Relaxed surfaces of NaInGe2O6 (C2/c)

Miller indices refer to the conventional cell with roughly a = 10.2 Å, b = 9.4 Å, c = 5.6 Å, beta = 107.3°. A slab's termination, or an adsorbate's site, needn't be the most stable one. Unless it was free, the lattice is the bulk crystal's, which may come from another functional.

A (11-1) slab (12 Ge, 6 In, 6 Na and 36 O atoms), relaxed in r2SCAN with the first 20 atoms held:
60
Lattice="6.8747 0 0 -0.4585 7.8409 0 0 0 28.3284" pbc="T T F"
Na 5.373 1.689 12.085
O 3.032 2.536 12.074
Ge 1.839 1.313 12.466
O 5.452 7.078 12.649
O 5.552 3.909 13.047
O 2.023 7.717 13.152
O 0.6 1.982 13.541
In 3.513 4.131 13.467
O 1.401 4.79 13.632
Ge 0.113 3.646 13.95
Ge 5.068 7.046 14.378
O 3.78 5.901 14.697
O 5.04 0.869 14.788
In 1.669 6.56 14.861
O 3.159 2.974 15.176
O -0.371 6.782 15.281
O 6.604 3.614 15.679
Ge 3.8 1.538 15.862
Na 0.267 1.162 16.243
O 2.608 0.315 16.254
O 4.046 7.817 7.508
Na 6.158 6.503 7.716
O 6.095 3.77 7.956
O 0.068 0.955 8.286
In 5.073 1.835 8.325
O 3.565 5.169 8.711
Ge 3.266 6.855 8.724
O 2.834 1.986 8.882
O 1.531 7.088 8.906
Ge 1.475 0.924 9.244
Ge 6.335 4.066 9.658
In 3.017 3.693 10.13
O 5.085 2.927 10.217
O 6.002 5.753 10.222
O 3.944 7.619 10.263
O 0.977 3.866 10.448
O 1.013 0.841 10.967
Ge 4.698 6.359 11.23
Na 1.137 6.115 11.508
O 3.425 5.244 11.629
O 1.756 5.448 16.7
Na 4.044 4.577 16.82
Ge 0.483 4.332 17.098
O 4.627 2.01 17.361
O 4.204 6.825 17.88
O 1.238 3.073 18.065
O 6.054 4.939 18.107
O 0.097 7.765 18.111
In 2.164 6.999 18.199
Ge 5.721 6.625 18.671
Ge 4.164 1.926 19.084
O 2.806 0.865 19.446
O 3.65 3.604 19.423
Ge 1.915 3.837 19.605
O 1.616 5.523 19.618
In 0.567 1.016 20.003
O 5.572 1.896 20.042
O 5.961 6.922 20.372
Na 5.898 4.189 20.613
O 1.135 2.875 20.82

A (22-1) slab (16 Ge, 8 In, 8 Na and 48 O atoms), relaxed in r2SCAN with the first 38 atoms held:
80
Lattice="6.8747 0 0 -1.6935 11.6647 0 0 0 28.3885" pbc="T T F"
O 1.741 3.082 11.572
O 3.808 5.13 11.835
O 0.177 0.209 11.853
Ge -1.03 10.185 12.143
Na 6.149 4.358 12.183
O -0.546 6.778 12.177
O 2.178 7.819 12.361
In 4.289 7.149 12.473
Ge 5.812 1.252 12.57
Ge 2.616 4.165 12.683
In 2.445 9.933 12.78
O 4.556 9.263 12.892
Na 2.278 1.059 13.07
Ge 0.889 6.897 13.11
O 0.406 10.304 13.076
O 4.619 0.287 13.419
O 1.376 5.208 13.4
O -0.188 2.336 13.681
O 3.258 3.123 13.886
O 3.935 6.772 14.502
O 0.506 7.56 14.708
O 5.816 4.687 14.988
O 2.573 9.608 14.97
Ge 6.303 2.998 15.278
Na 4.914 8.836 15.319
O 5.093 11.256 15.313
O 2.636 0.632 15.496
In 3.054 11.627 15.609
Ge 4.577 5.73 15.706
Ge 1.381 8.643 15.818
In 2.903 2.746 15.915
O 5.015 2.076 16.028
O 0.864 3.118 16.211
Na 1.043 5.537 16.205
Ge -0.346 11.375 16.245
O 0.141 9.686 16.536
O 3.384 4.765 16.554
O 5.452 6.814 16.816
O -0.443 4.648 7.511
O 4.57 9.613 8.305
O 5.112 1.037 8.622
Na -1.38 11.632 8.566
In 5.66 3.068 8.705
O -0.375 7.441 8.694
Ge 0.012 5.719 8.82
O 0.691 2.298 9.006
O 3.446 3.46 9.159
Ge 5.262 8.538 9.376
O 1.633 5.854 9.47
In 3.642 5.471 9.732
Na 1.759 8.405 9.826
Ge 2.119 2.538 9.89
O 5.734 4.896 9.961
Ge 4.374 0.522 10.098
O 2.651 0.872 10.149
O 4.097 7.47 10.262
O -0.608 9.432 10.601
O 2.815 10.603 10.777
O 5.007 1.935 11.191
O 2.186 7.96 17.198
O 2.685 10.957 17.611
O 0.926 0.463 17.787
O 3.096 2.426 18.126
O 4.542 9.023 18.239
Ge 2.819 9.373 18.29
O 1.458 4.999 18.427
Ge 5.074 7.357 18.499
Na 5.434 1.49 18.563
In 3.55 4.424 18.657
O 5.56 4.042 18.919
Ge 1.931 1.357 19.012
O 3.747 6.435 19.23
O -0.373 7.597 19.383
Ge 0.306 4.177 19.568
O 0.693 2.454 19.694
In 1.532 6.828 19.684
O 2.081 8.858 19.766
Na 0.005 9.929 19.823
O 2.623 0.282 20.083
O 0.761 5.248 20.878

A (100) slab (12 Ge, 6 In, 6 Na and 36 O atoms), relaxed in r2SCAN with the first 24 atoms held:
60
Lattice="5.6043 0 0 0 9.1569 0 0 0 29.5185" pbc="T T F"
In 2.916 0.921 12.309
Na 0.114 2.787 12.309
Na 2.916 6.37 12.309
In 0.114 8.236 12.309
O 1.051 0.761 13.411
O 3.854 8.396 13.411
O 3.828 2.186 13.707
O 2.019 4.388 13.684
O 4.821 4.768 13.684
O 1.026 6.971 13.707
Ge 3.527 3.746 14.357
Ge 0.725 5.411 14.357
Ge 1.018 0.833 15.162
Ge 3.82 8.324 15.162
O 2.526 0.19 15.834
O 0.717 2.393 15.812
O 3.519 6.764 15.812
O 5.328 8.967 15.834
O 3.493 3.818 16.108
O 0.691 5.339 16.108
Na 4.431 1.792 17.209
In 1.629 3.657 17.209
In 4.431 5.499 17.209
Na 1.629 7.365 17.209
Na 4.499 7.737 7.588
O 2.338 3.542 8.222
O 5.171 5.834 8.41
O 2.398 7.135 8.437
O 0.603 0.098 8.721
O 3.486 0.336 8.788
In 1.555 5.306 8.77
O 4.813 2.655 9.341
Ge 2.11 8.556 9.384
Ge 4.947 0.937 9.592
Ge 3.143 3.16 9.708
Ge 4.862 5.746 10.15
O 3.428 4.758 10.494
O 0.76 5.11 10.748
O 2.23 2.185 10.808
O 4.52 7.274 10.882
O 1.935 8.457 11.122
O 4.875 0.807 11.321
O 5.274 3.771 18.197
O 2.61 5.278 18.396
O 0.025 6.462 18.637
O 2.315 2.394 18.711
O 3.785 8.626 18.771
O 1.117 8.977 19.025
Ge 5.287 7.99 19.368
Ge 1.402 1.418 19.811
Ge 5.202 3.642 19.926
Ge 2.435 5.179 20.134
O 5.336 1.923 20.177
O 1.059 4.243 20.73
In 2.99 8.43 20.749
O 3.942 4.481 20.797
O 2.147 6.6 21.081
O 4.978 7.901 21.109
O 2.207 1.036 21.297
Na 0.046 5.999 21.931
